Relaxed structures from a DFT study of an N vacancy in a stack of amorphous HfO2 between TiN(001) electrodes with 5.2 more O per nm²

They can include metastable forms and reference structures, such as a clean host or a free molecule. Learned potentials proposed many of the starting structures, and made any amorphous part.

A periodic cell (Hf53N64O118Ti65), relaxed in r2SCAN:
300
Lattice="10.79 0 0 0 10.79 0 0.7237 -0.3621 28.615" pbc="T T T"
Ti 10.091 3.121 0.049
N 2.103 10.202 0.008
Ti 4.347 10.664 0.008
N 3.895 1.898 0.131
N 9.683 5.203 0.074
N 3.01 6.053 0.099
N 7.209 6.87 0.119
Ti 2.503 8.157 0.066
N 8.86 9.359 0.113
N 6.342 0.245 0.197
N 10.47 1.078 0.224
N 7.992 2.714 0.217
N 1.364 3.538 0.193
N 5.541 4.399 0.173
N 0.518 7.703 0.162
N 4.758 8.567 0.156
Ti 6.402 0.263 2.227
N 8.425 0.643 2.212
Ti 10.448 1.018 2.236
N 1.782 1.475 2.179
Ti 3.907 1.902 2.211
N 5.943 2.307 2.182
Ti 7.977 2.715 2.215
N 10.08 3.137 2.196
Ti 1.392 3.526 2.247
N 3.45 3.969 2.182
Ti 5.541 4.365 2.217
N 7.61 4.799 2.18
Ti 9.667 5.233 2.244
N 0.954 5.627 2.189
Ti 3.021 6.043 2.21
N 5.114 6.47 2.18
Ti 7.213 6.874 2.222
N 9.253 7.289 2.186
Ti 0.495 7.738 2.207
N 2.603 8.13 2.158
Ti 4.712 8.549 2.189
N 6.786 8.955 2.184
Ti 8.874 9.364 2.211
N 0.109 9.783 2.235
Ti 2.124 10.206 2.199
N 4.266 10.612 2.183
N 6.353 0.235 4.335
N 10.496 1.064 4.346
Ti 1.781 1.477 4.302
N 3.867 1.889 4.311
Ti 5.947 2.293 4.312
N 8.014 2.719 4.343
Ti 10.09 3.133 4.319
N 1.371 3.551 4.34
Ti 3.447 3.964 4.334
N 5.529 4.378 4.314
Ti 7.62 4.789 4.316
N 9.675 5.214 4.325
Ti 0.937 5.618 4.318
N 3.032 6.043 4.3
Ti 5.119 6.474 4.328
N 7.189 6.874 4.309
N 0.531 7.704 4.326
Ti 2.623 8.119 4.294
N 4.691 8.531 4.288
Ti 6.763 8.958 4.322
N 8.835 9.37 4.333
N 2.189 10.194 4.297
Ti 4.276 10.598 4.349
Ti 8.417 0.657 4.37
Ti 9.248 7.29 4.356
Ti 10.896 9.792 4.381
Ti 6.373 0.287 6.445
Ti 10.489 1.087 6.449
Ti 3.893 1.901 6.419
N 5.942 2.303 6.41
Ti 1.377 3.521 6.419
Ti 5.568 4.319 6.385
Ti 9.689 5.189 6.414
Ti 3.01 6.016 6.395
N 5.114 6.443 6.427
Ti 7.2 6.877 6.408
Ti 0.535 7.716 6.435
N 2.609 8.112 6.445
Ti 4.688 8.517 6.379
Ti 2.15 10.209 6.397
N 4.269 10.593 6.437
N 8.421 0.662 6.513
N 1.788 1.481 6.473
Ti 7.984 2.714 6.489
N 10.101 3.141 6.461
N 3.461 3.957 6.505
N 7.614 4.793 6.473
N 0.954 5.617 6.47
N 9.256 7.299 6.493
N 6.753 8.954 6.481
Ti 8.822 9.386 6.452
N 10.895 9.79 6.5
O 5.572 4.434 8.371
Ti 4.229 10.521 8.409
N 10.534 1.085 8.549
N 3.835 1.838 8.476
N 8.053 2.775 8.512
N 9.648 5.214 8.496
N 3.022 5.994 8.455
Ti 5.135 6.487 8.501
N 7.187 6.87 8.46
N 4.661 8.493 8.5
N 2.202 10.193 8.479
N 6.307 0.201 8.574
N 1.447 3.542 8.577
Ti 3.443 3.947 8.569
Ti 9.19 7.352 8.635
N 0.557 7.735 8.555
Ti 2.627 8.067 8.589
N 8.786 9.378 8.562
Ti 10.946 9.848 8.636
Ti 7.722 4.74 8.665
Ti 0.975 5.606 8.711
Ti 8.395 0.699 8.761
Ti 1.816 1.479 8.84
Ti 6.693 8.923 8.778
Ti 10.136 3.128 8.889
Ti 5.492 1.838 9.503
O 5.03 6.083 10.353
O 8.483 0.908 10.529
O 4.488 3.452 10.534
O 0.714 5.798 10.497
O 2.682 8.006 10.501
O 11.048 9.809 10.535
O 10.025 3.409 10.607
O 7.671 4.904 10.587
O 9.346 7.363 10.575
O 6.373 8.534 10.627
O 2.02 1.396 10.73
O 4.835 0.923 10.855
Hf 0.667 7.858 11.266
Hf 5.9 4.587 11.54
Hf 9.672 5.252 11.549
Hf 4.426 7.645 11.541
Hf 7.96 8.427 11.937
Hf 0.969 0.214 12.072
Hf 3.699 2.138 12.154
Hf 8.375 1.392 12.44
O 7.004 2.862 12.363
O 7.4 10.402 12.428
O 5.561 6.206 12.74
O 10.933 6.56 12.705
O 9.75 8.904 12.711
O 1.61 9.162 12.653
O 8.317 6.506 12.829
O 10.386 1.395 12.922
O 2.307 3.618 12.928
O 3.042 6.847 12.863
O 4.513 9.097 12.915
O 2.447 0.944 13.248
O 4.759 3.75 13.156
O 9.938 4.157 13.165
O 4.893 1.202 13.691
O 6.966 8.315 13.75
Hf 3.313 5.229 13.995
Hf 6.091 10.15 14.018
Hf 0.64 3.294 14.09
Hf 9.779 7.445 14.14
Hf 2.835 8.633 14.24
O 7.481 1.173 14.436
Hf 6.198 2.823 14.49
Hf 6.669 6.356 14.487
O 7.385 4.46 14.625
O 1.554 4.951 15.001
O 0.82 7.824 14.977
O 4.385 9.84 15.249
Hf 3.292 0.944 15.261
O 4.94 5.297 15.26
O 1.884 10.126 15.28
O 3.187 7.005 15.483
O 9.253 8.864 15.52
O 1.707 2.156 15.587
O 8.546 6.457 15.557
O 10.088 0.672 15.847
O 10.142 3.311 15.79
O 4.735 2.453 15.934
O 6.842 9.986 15.989
O 6.199 7.376 16.234
Hf 10.985 9.576 16.292
O 7.351 2.75 16.436
Hf 8.698 4.512 16.354
Hf 8.197 0.765 16.523
Hf 1.355 6.498 16.56
Hf 4.564 6.417 17.106
Hf 7.909 8.242 17.097
O 3.554 0.429 17.225
Hf 11.156 2.02 17.153
O 10.484 5.507 17.169
Hf 5.096 9.823 17.312
O 0.582 8.044 17.543
Hf 5.677 2.776 17.742
O 4.001 8.264 17.689
O 8.986 9.933 17.747
O 0.774 0.084 17.847
O 6.455 0.808 17.914
O 5.775 4.786 17.87
O 2.73 5.82 17.883
O 9.343 1.712 18.117
O 8.418 4.331 18.33
O 8.196 6.705 18.324
O 6.516 8.894 18.512
O 1.741 2.23 18.624
Hf 2.632 0.414 19.057
Hf 9.963 5.884 19.099
O 4.519 2.044 19.25
O 10.69 3.938 19.434
O 4.916 6.501 19.383
Hf 10.077 10.497 19.43
O 4.55 10.243 19.452
O 6.817 2.856 19.649
Hf 6.874 5.501 19.611
Hf 8.887 2.867 19.86
O 9.655 8.42 19.879
Hf 6.283 0.662 19.995
Hf 2.916 6.114 20.024
O 0.918 6.554 19.995
O 1.302 9.9 19.976
O 2.952 4.111 20.137
O 8.315 0.672 20.328
Hf 5.239 8.371 20.291
O 10.589 1.521 20.477
Hf 1.284 2.964 20.626
O 8.676 5.072 20.625
O 7.135 7.303 20.605
O 3.055 8.023 20.792
O 2.652 1.334 20.867
Hf 4.463 3.047 21.036
Hf 0.77 8.322 21.095
O 5.664 4.665 21.332
O 6.433 9.766 21.277
Hf 8.486 8.491 21.626
O 10.164 9.913 21.598
O 5.533 1.444 21.75
O 8.912 2.893 21.966
O 0.592 4.315 22.035
O 2.987 5.908 22.138
O 9.88 7.146 22.113
O 5.215 7.421 22.166
Hf 9.582 0.976 22.372
O 3.882 9.991 22.406
O 3.017 2.998 22.545
Hf 9.442 4.993 22.663
Hf 2.725 0.808 22.873
O 0.707 1.408 22.998
O 1.403 8.36 23.031
O 8.142 10.329 22.966
Hf 3.471 7.858 23.083
Hf 5.81 -0.152 23.174
Hf 5.875 5.607 23.177
O 7.737 5.992 23.193
Hf 2.013 4.73 23.472
O 4.234 1.162 24.203
O 10.897 5.738 24.182
O 6.432 3.781 24.256
O 6.817 1.142 24.413
O 9.304 3.883 24.411
O 3.953 4.505 24.398
O 6.575 9.2 24.449
O 9.449 1.182 24.534
O 1.867 -0.051 24.568
O 2.418 6.608 24.615
O 4.966 6.802 24.572
O 9.649 8.826 24.59
O 4.033 9.088 24.683
O 1.226 3.348 24.844
Hf 11.218 7.71 24.778
Hf 4.896 2.821 25.111
Hf 8.31 10.166 25.128
Hf 11.411 1.452 25.226
Hf 7.939 2.626 25.259
Hf 10.508 4.608 25.956
Hf 5.589 8.265 25.955
Hf 3.677 5.775 26.072
Hf 2.953 9.924 26.112
O 1.23 8.823 26.363
O 6.249 2.528 26.578
O 10.182 6.664 26.557
O 10.247 -0.204 26.731
O 2.267 1.043 26.741
O 8.086 0.973 26.737
O 8.498 4.206 26.728
O 7.512 8.804 26.722
O 10.645 2.667 26.798
O 4.033 3.767 26.754
O 1.7 5.24 26.751
O 5.695 6.242 26.788
O 3.599 7.797 26.808
O 4.952 10.148 26.781
Ti 11.361 9.548 28.053
Ti 9.14 0.38 28.218
Ti 6.734 1.898 28.253
Ti 10.012 6.871 28.369
Ti 8.301 4.428 28.523
Ti 2.459 1.136 28.594
Ti 4.184 3.577 28.591
Ti 1.679 5.227 28.593
Ti 5.893 6.099 28.584
Ti 7.536 8.607 28.557
